Relaxed structures: F-43m SiGe(110) on Fm-3m RbI(100)

6 cells of SiGe(110) on 5 of RbI(100), with [1-10] along [01-3]; the film is strained by +4.6% and −1.4% in the plane and −1.2% along its normal. The learned potential PET-MAD placed the film on the substrate, for up to three pairs of terminations. DFT then relaxed up to 6 Å on each side of the interface, with the rest of the substrate held and the rest of the film rigid, and the same atoms of each slab alone.

The interface (Ge72H12I25Rb25Si72), relaxed in r2SCAN+rVV10:
206
Lattice="5.1726 10.3452 0 -10.3452 5.1726 0 0 0 56" pbc="T T F"
Rb 0.001 0.005 7.626
I -2.587 2.59 7.601
Rb -5.171 5.177 7.626
Rb 0.001 5.177 7.626
I -7.759 7.763 7.601
I -2.587 7.763 7.601
I 2.586 7.763 7.601
Rb -5.171 10.35 7.626
Rb 0.001 10.35 7.626
I -2.587 12.936 7.601
I -0.005 0.002 11.272
Rb -2.576 2.596 11.264
I -5.178 5.175 11.272
I -0.005 5.175 11.272
Rb -7.748 7.769 11.264
Rb -2.576 7.769 11.264
Rb 2.597 7.769 11.264
I -5.178 10.347 11.272
I -0.005 10.347 11.272
Rb -2.576 12.942 11.264
Rb 0 0 14.929
I -2.586 2.586 14.929
Rb -5.173 5.173 14.929
Rb 0 5.173 14.929
I -7.759 7.759 14.929
I -2.586 7.759 14.929
I 2.586 7.759 14.929
Rb -5.173 10.345 14.929
Rb 0 10.345 14.929
I -2.586 12.931 14.929
Rb -2.614 7.707 18.522
Rb -2.639 2.56 18.552
I -0.043 5.181 18.622
Rb -7.82 7.723 18.562
Rb 2.601 7.713 18.591
I -5.163 10.264 18.603
I 5.132 10.316 18.619
Rb -2.593 12.92 18.598
I -5.193 5.192 18.724
I -0.043 10.257 18.661
I -2.667 2.758 22.07
I -7.884 7.695 22.127
I 2.614 7.698 22.194
I -2.65 12.688 22.152
Rb 0.028 5.156 22.341
Rb -5.295 10.254 22.277
Rb 5.075 10.326 22.387
Rb 0.157 10.374 22.403
Rb -5.474 5.032 22.696
I -2.742 7.764 23.664
Ge -8.208 4.103 25.72
Ge -1.278 4.877 25.676
Ge -6.472 7.514 25.723
Ge 0.422 8.346 25.67
Ge 2.189 11.752 25.672
Ge -4.775 10.983 25.768
Si -1.69 7.231 26.037
Si -3.186 3.678 26.376
Si -6.689 9.762 26.449
Si 0.262 10.569 26.44
Si -4.958 13.246 26.434
Si -8.402 6.348 26.463
Ge 0.227 2.008 27.82
Si -0.188 4.35 27.78
Ge -4.888 4.561 27.769
Ge 1.939 5.447 27.793
Si -5.285 6.926 27.776
Si 1.557 7.811 27.75
Ge -3.143 7.983 27.778
Ge 3.68 8.896 27.811
Si -3.567 10.336 27.771
Si 3.286 11.245 27.79
Ge -1.461 11.462 27.774
Si -1.849 13.821 27.759
Si -3.552 3.89 29.724
Ge -1.41 4.983 29.739
Si -8.716 6.469 29.718
Si -1.842 7.348 29.722
Ge -6.559 7.545 29.721
Ge 0.318 8.411 29.723
Si -7.001 9.918 29.707
Si -0.107 10.783 29.718
Ge -4.837 10.986 29.713
Ge 2.041 11.868 29.738
Si -5.268 13.359 29.714
Ge -3.113 14.442 29.714
Ge 0.32 1.95 31.659
Si -0.111 4.321 31.659
Ge -4.853 4.536 31.659
Ge 2.044 5.398 31.659
Si -5.283 6.907 31.659
Si 1.613 7.769 31.659
Ge -3.128 7.984 31.659
Ge 3.768 8.847 31.659
Si -3.559 10.355 31.659
Si 3.338 11.217 31.659
Ge -1.404 11.433 31.659
Si -1.835 13.804 31.659
Si -3.559 3.89 33.591
Ge -1.404 4.967 33.591
Si -8.732 6.476 33.591
Si -1.835 7.338 33.591
Ge -6.577 7.553 33.591
Ge 0.32 8.416 33.591
Si -7.008 9.924 33.591
Si -0.111 10.786 33.591
Ge -4.852 11.002 33.591
Ge 2.044 11.864 33.591
Si -5.283 13.373 33.591
Ge -3.128 14.45 33.591
Ge 0.32 1.95 35.523
Si -0.111 4.321 35.523
Ge -4.853 4.536 35.523
Ge 2.044 5.398 35.523
Si -5.283 6.907 35.523
Si 1.613 7.769 35.523
Ge -3.128 7.984 35.523
Ge 3.768 8.847 35.523
Si -3.559 10.355 35.523
Si 3.338 11.217 35.523
Ge -1.404 11.433 35.523
Si -1.835 13.804 35.523
Si -3.559 3.89 37.455
Ge -1.404 4.967 37.455
Si -8.732 6.476 37.455
Si -1.835 7.338 37.455
Ge -6.577 7.553 37.455
Ge 0.32 8.416 37.455
Si -7.008 9.924 37.455
Si -0.111 10.786 37.455
Ge -4.852 11.002 37.455
Ge 2.044 11.864 37.455
Si -5.283 13.373 37.455
Ge -3.128 14.45 37.455
Ge 0.32 1.95 39.387
Si -0.111 4.321 39.387
Ge -4.853 4.536 39.387
Ge 2.044 5.398 39.387
Si -5.283 6.907 39.387
Si 1.613 7.769 39.387
Ge -3.128 7.984 39.387
Ge 3.768 8.847 39.387
Si -3.559 10.355 39.387
Si 3.338 11.217 39.387
Ge -1.404 11.433 39.387
Si -1.835 13.804 39.387
Si -3.559 3.89 41.32
Ge -1.404 4.967 41.32
Si -8.732 6.476 41.32
Si -1.835 7.338 41.32
Ge -6.577 7.553 41.32
Ge 0.32 8.416 41.32
Si -7.008 9.924 41.32
Si -0.111 10.786 41.32
Ge -4.852 11.002 41.32
Ge 2.044 11.864 41.32
Si -5.283 13.373 41.32
Ge -3.128 14.45 41.32
Ge 0.322 1.949 43.249
Ge -4.851 4.535 43.249
Ge 2.046 5.397 43.249
Ge -3.126 7.984 43.249
Ge 3.77 8.846 43.249
Ge -1.402 11.432 43.249
Si -0.112 4.323 43.252
Si -5.285 6.909 43.252
Si 1.612 7.771 43.252
Si -3.56 10.357 43.252
Si 3.336 11.219 43.252
Si -1.836 13.806 43.252
Si -3.552 3.888 45.179
Ge -1.407 4.97 45.179
Si -8.725 6.475 45.179
Si -1.828 7.337 45.179
Ge -6.579 7.556 45.179
Ge 0.317 8.418 45.179
Si -7.001 9.923 45.179
Si -0.104 10.785 45.179
Ge -4.855 11.005 45.179
Ge 2.041 11.867 45.179
Si -5.276 13.371 45.179
Ge -3.131 14.453 45.179
Ge 0.291 1.965 47.046
Ge -4.882 4.551 47.046
Ge 2.015 5.413 47.046
Ge -3.157 7.999 47.046
Ge 3.739 8.861 47.046
Ge -1.433 11.448 47.046
Si -0.089 4.311 47.064
Si -5.261 6.898 47.064
Si 1.635 7.76 47.064
Si -3.537 10.346 47.064
Si 3.36 11.208 47.064
Si -1.813 13.795 47.064
H -4.147 4.181 48.345
H -0.81 4.675 48.319
H -9.319 6.767 48.345
H -5.983 7.261 48.319
H -2.422 7.629 48.345
H 0.914 8.123 48.319
H -7.595 10.215 48.345
H -4.258 10.71 48.319
H -0.698 11.077 48.345
H 2.638 11.572 48.319
H -5.871 13.664 48.345
H -2.534 14.158 48.319

The strained slab of F-43m SiGe(110) alone (Ge72H12Si72), relaxed in r2SCAN+rVV10:
156
Lattice="5.1726 10.3452 0 -10.3452 5.1726 0 0 0 35.84" pbc="T T F"
Ge -1.311 4.921 6.62
Ge -6.484 7.507 6.619
Ge 0.414 8.369 6.619
Ge -4.759 10.956 6.62
Ge 2.137 11.818 6.62
Ge -3.035 14.404 6.62
Si -3.223 3.721 7.37
Si -8.395 6.308 7.369
Si -1.498 7.17 7.37
Si -6.671 9.756 7.369
Si 0.226 10.618 7.37
Si -4.947 13.204 7.369
Ge 0.237 1.992 8.725
Si -0.163 4.347 8.694
Ge -4.936 4.579 8.725
Ge 1.961 5.441 8.725
Si -5.335 6.933 8.694
Si 1.562 7.795 8.694
Ge -3.212 8.027 8.725
Ge 3.685 8.889 8.725
Si -3.611 10.382 8.694
Si 3.286 11.244 8.694
Ge -1.488 11.475 8.725
Si -1.887 13.83 8.694
Si -3.561 3.891 10.65
Si -8.734 6.477 10.65
Si -1.837 7.339 10.65
Si -7.01 9.925 10.65
Si -0.113 10.787 10.65
Si -5.285 13.374 10.65
Ge -1.406 4.968 10.656
Ge -6.579 7.554 10.656
Ge 0.318 8.417 10.656
Ge -4.855 11.003 10.656
Ge 2.042 11.865 10.656
Ge -3.13 14.452 10.656
Ge 0.311 1.954 12.593
Si -0.12 4.325 12.593
Ge -4.861 4.54 12.593
Ge 2.035 5.402 12.593
Si -5.293 6.911 12.593
Si 1.604 7.773 12.593
Ge -3.137 7.989 12.593
Ge 3.76 8.851 12.593
Si -3.568 10.36 12.593
Si 3.329 11.222 12.593
Ge -1.413 11.437 12.593
Si -1.844 13.808 12.593
Si -3.568 3.894 14.525
Ge -1.413 4.971 14.525
Si -8.741 6.48 14.525
Si -1.844 7.342 14.525
Ge -6.586 7.558 14.525
Ge 0.311 8.42 14.525
Si -7.017 9.929 14.525
Si -0.12 10.791 14.525
Ge -4.862 11.006 14.525
Ge 2.035 11.868 14.525
Si -5.292 13.377 14.525
Ge -3.137 14.455 14.525
Ge 0.311 1.954 16.457
Si -0.12 4.325 16.457
Ge -4.861 4.54 16.457
Ge 2.035 5.402 16.457
Si -5.293 6.911 16.457
Si 1.604 7.773 16.457
Ge -3.137 7.989 16.457
Ge 3.76 8.851 16.457
Si -3.568 10.36 16.457
Si 3.329 11.222 16.457
Ge -1.413 11.437 16.457
Si -1.844 13.808 16.457
Si -3.568 3.894 18.389
Ge -1.413 4.971 18.389
Si -8.741 6.48 18.389
Si -1.844 7.342 18.389
Ge -6.586 7.558 18.389
Ge 0.311 8.42 18.389
Si -7.017 9.929 18.389
Si -0.12 10.791 18.389
Ge -4.862 11.006 18.389
Ge 2.035 11.868 18.389
Si -5.292 13.377 18.389
Ge -3.137 14.455 18.389
Ge 0.311 1.954 20.322
Si -0.12 4.325 20.322
Ge -4.861 4.54 20.322
Ge 2.035 5.402 20.322
Si -5.293 6.911 20.322
Si 1.604 7.773 20.322
Ge -3.137 7.989 20.322
Ge 3.76 8.851 20.322
Si -3.568 10.36 20.322
Si 3.329 11.222 20.322
Ge -1.413 11.437 20.322
Si -1.844 13.808 20.322
Si -3.568 3.894 22.254
Ge -1.413 4.971 22.254
Si -8.741 6.48 22.254
Si -1.844 7.342 22.254
Ge -6.586 7.558 22.254
Ge 0.311 8.42 22.254
Si -7.017 9.929 22.254
Si -0.12 10.791 22.254
Ge -4.862 11.006 22.254
Ge 2.035 11.868 22.254
Si -5.292 13.377 22.254
Ge -3.137 14.455 22.254
Ge 0.313 1.953 24.183
Si -0.121 4.327 24.186
Ge -4.86 4.54 24.183
Ge 2.037 5.402 24.183
Si -5.294 6.913 24.186
Si 1.603 7.775 24.186
Ge -3.135 7.988 24.183
Ge 3.761 8.85 24.183
Si -3.569 10.362 24.186
Si 3.327 11.224 24.186
Ge -1.411 11.436 24.183
Si -1.845 13.81 24.186
Si -3.561 3.893 26.113
Ge -1.416 4.974 26.113
Si -8.734 6.479 26.113
Si -1.837 7.341 26.113
Ge -6.588 7.561 26.113
Ge 0.308 8.423 26.113
Si -7.01 9.927 26.113
Si -0.113 10.789 26.113
Ge -4.864 11.009 26.113
Ge 2.033 11.871 26.113
Si -5.285 13.376 26.113
Ge -3.14 14.457 26.113
Ge 0.282 1.969 27.98
Si -0.098 4.316 27.998
Ge -4.891 4.555 27.98
Ge 2.006 5.417 27.98
Si -5.27 6.902 27.998
Si 1.626 7.764 27.998
Ge -3.166 8.004 27.98
Ge 3.73 8.866 27.98
Si -3.546 10.351 27.998
Si 3.351 11.213 27.998
Ge -1.442 11.452 27.98
Si -1.822 13.799 27.998
H -4.156 4.185 29.28
H -0.819 4.679 29.253
H -9.328 6.771 29.28
H -5.992 7.266 29.253
H -2.431 7.633 29.28
H 0.905 8.128 29.253
H -7.604 10.22 29.28
H -4.267 10.714 29.253
H -0.707 11.082 29.28
H 2.629 11.576 29.253
H -5.88 13.668 29.28
H -2.543 14.162 29.253
